Relaxed point defects in Ra2InPaO6 (P4/mmm)

Each is one defect in a periodic cell, named by the atoms that it adds and removes. Nearby atoms may have rearranged, and its site needn't be the most stable one. Unless it was free, the lattice is the bulk crystal's, which may come from another functional.

K in place of one Ra atom (In5KO30Pa5Ra9, charge -1), loosely relaxed in r2SCAN:
50
Lattice="0 4.3777 8.7083 4.3777 -8.7554 0 8.7554 4.3777 0" pbc="T T T"
In 4.39 -4.393 0.004
In 8.741 -4.396 0.006
In 0.01 0.005 0.004
In 4.364 0.005 0.005
O 10.941 0.011 0.012
K 6.56 -6.571 1.916
Ra 2.194 -2.178 1.911
Ra 6.558 -2.209 1.893
Ra 10.96 -2.199 1.906
Ra 6.549 2.189 1.896
O 4.352 -4.317 2.223
O 8.806 -4.346 2.226
O 4.444 -0.062 2.226
O 8.727 -0.002 2.229
O 8.688 4.322 2.221
Pa 4.386 -4.382 4.339
O 13.067 -2.19 4.343
O 2.183 -0.065 4.328
Pa 4.371 -0.008 4.343
O 10.943 0.065 4.334
Pa 4.373 4.369 4.345
Pa 8.756 4.379 4.335
O 6.57 -4.329 4.371
O 4.375 -2.194 4.39
O 8.829 -2.192 4.357
O 6.566 -0.056 4.412
Pa 8.755 -0.006 4.357
O 4.428 2.179 4.369
O 8.695 2.184 4.371
O 6.566 4.364 4.385
O 4.355 -4.398 6.465
O 4.332 0.012 6.468
O 8.789 -0.002 6.475
O 4.375 4.366 6.468
O 8.778 4.388 6.465
Ra 2.192 2.183 6.797
Ra 6.56 2.188 6.778
Ra 10.943 2.178 6.778
Ra 6.568 6.562 6.782
Ra 6.56 -2.195 6.855
O 6.567 0.053 8.636
O 4.332 -2.192 8.652
O 10.943 0.003 8.704
O 4.375 2.184 8.695
O 8.766 2.187 8.705
O 2.183 4.303 8.652
O 6.566 4.357 8.684
In 8.753 4.372 8.703
O 4.427 6.557 8.654
O 8.736 6.558 8.704

K in place of one Ra atom (In5KO30Pa5Ra9, charge +1), loosely relaxed in r2SCAN:
50
Lattice="0 4.3777 8.7083 4.3777 -8.7554 0 8.7554 4.3777 0" pbc="T T T"
In 8.72 -4.44 0.01
In 4.434 -4.3 0.006
O 5.567 -7.443 0.178
Ra 6.635 -2.24 1.937
Ra 10.964 -2.239 1.936
Ra 2.239 -2.299 2.028
Ra 6.513 2.127 1.978
K 6.745 -6.378 2.167
O 8.861 -4.372 2.24
O 4.36 -4.287 2.229
O 4.341 -0.068 2.167
O 8.836 -0.043 2.211
O 8.551 4.174 2.212
O 6.575 -0.068 4.247
Pa 4.407 -4.411 4.348
O 6.594 -4.332 4.299
O 13.093 -2.221 4.282
O 2.193 -0.073 4.345
Pa 4.377 -0.031 4.315
Pa 8.775 -0.028 4.335
O 4.435 2.159 4.317
Pa 8.757 4.347 4.32
O 4.387 -2.216 4.432
O 8.845 -2.22 4.378
O 10.968 0.038 4.379
O 8.71 2.155 4.398
Pa 4.389 4.344 4.369
O 6.561 4.344 4.517
O 4.426 0.049 6.446
O 4.43 -4.511 6.499
O 8.716 -0.034 6.458
O 4.234 4.354 6.531
O 8.831 4.365 6.454
Ra 6.603 -2.088 6.684
Ra 2.235 2.041 6.664
Ra 10.929 2.132 6.711
Ra 6.632 2.168 6.737
Ra 6.559 6.506 6.699
O 4.347 -2.183 8.634
O 10.895 -0.095 8.626
O 4.396 6.497 8.649
O 2.298 -0.159 8.673
O 6.554 0.108 8.673
O 8.796 2.136 8.695
O 4.201 2.297 8.696
In 8.851 4.307 8.69
In 4.574 4.392 8.704
O 6.679 4.38 8.683
O 9.04 6.493 8.698
In 8.566 8.506 8.706

K in place of one Ra atom (In5KO30Pa5Ra9, charge +3), loosely relaxed in r2SCAN:
50
Lattice="0 4.3777 8.7083 4.3777 -8.7554 0 8.7554 4.3777 0" pbc="T T T"
In 8.712 -4.41 0.006
In 4.408 -4.21 0.006
O 8.737 -2.226 0
In 4.516 0.048 0
O 4.965 -6.896 0.057
O 1.661 0.839 0.113
Ra 2.193 -2.233 2.036
Ra 6.597 -2.192 1.978
Ra 10.934 -2.227 1.99
Ra 6.496 2.127 2.008
K 6.667 -6.4 2.166
O 8.815 -4.37 2.232
O 4.365 -4.328 2.184
O 4.362 -0.013 2.175
O 8.807 -0.031 2.199
O 8.556 4.211 2.184
Pa 4.383 -4.402 4.334
O 8.807 -2.204 4.346
O 13.076 -2.211 4.345
O 2.183 -0.053 4.346
Pa 4.359 -0.013 4.332
O 6.547 -0.032 4.273
Pa 8.763 -0.005 4.331
O 10.961 0.039 4.343
Pa 8.749 4.36 4.317
O 6.56 -4.349 4.359
O 4.372 -2.201 4.357
O 4.422 2.164 4.377
O 8.728 2.178 4.37
Pa 4.366 4.357 4.356
O 6.552 4.362 4.47
O 4.348 -4.457 6.51
O 4.396 -0.039 6.509
O 8.734 -0.008 6.459
O 8.808 4.342 6.464
O 4.272 4.404 6.53
Ra 6.633 -2.087 6.617
Ra 2.185 2.098 6.635
Ra 6.603 2.21 6.701
Ra 10.902 2.158 6.662
Ra 6.547 6.5 6.67
O 10.875 -0.018 8.644
O 8.751 -2.199 8.663
O 2.318 -0.244 8.685
O 6.535 0.15 8.677
O 4.126 2.334 8.693
In 8.813 4.325 8.694
O 6.637 4.396 8.69
O 8.98 6.47 8.67
In 8.542 8.492 8.707

K in place of one Ra atom (In5KO30Pa5Ra9, charge +2, atomic moments summing to 0.9 μB), loosely relaxed in r2SCAN:
50
Lattice="0 4.3777 8.7083 4.3777 -8.7554 0 8.7554 4.3777 0" pbc="T T T"
In 8.722 -4.45 0.006
In 4.426 -4.25 0.007
In 8.552 4.091 0.004
O 5.495 -7.372 0.165
Ra 2.233 -2.301 2.038
Ra 6.64 -2.231 1.963
Ra 10.949 -2.239 1.953
Ra 6.502 2.12 2.003
K 6.764 -6.408 2.18
O 8.839 -4.378 2.232
O 4.373 -4.308 2.222
O 4.35 -0.062 2.169
O 8.838 -0.048 2.212
O 8.594 4.182 2.189
O 6.593 -4.35 4.323
O 13.109 -2.219 4.313
O 6.574 -0.079 4.258
Pa 4.383 -0.034 4.322
Pa 8.781 -0.031 4.335
O 4.449 2.154 4.331
Pa 8.763 4.347 4.317
Pa 4.411 -4.415 4.353
O 4.39 -2.22 4.412
O 8.83 -2.224 4.373
O 2.2 -0.073 4.361
O 10.979 0.023 4.395
O 8.722 2.154 4.382
Pa 4.393 4.343 4.36
O 6.568 4.352 4.468
O 4.454 -4.474 6.535
O 4.42 0.03 6.464
O 8.717 -0.033 6.461
O 8.817 4.344 6.453
O 4.273 4.364 6.53
Ra 6.635 -2.086 6.645
Ra 2.221 2.049 6.655
Ra 10.908 2.132 6.689
Ra 6.641 2.176 6.715
Ra 6.55 6.497 6.676
O 4.341 -2.151 8.607
O 10.888 -0.099 8.638
O 4.367 6.496 8.645
O 2.295 -0.194 8.681
O 6.55 0.142 8.669
O 8.801 2.134 8.697
O 4.172 2.305 8.697
In 8.84 4.313 8.692
In 4.578 4.391 8.706
O 6.68 4.38 8.694
O 9.054 6.475 8.689
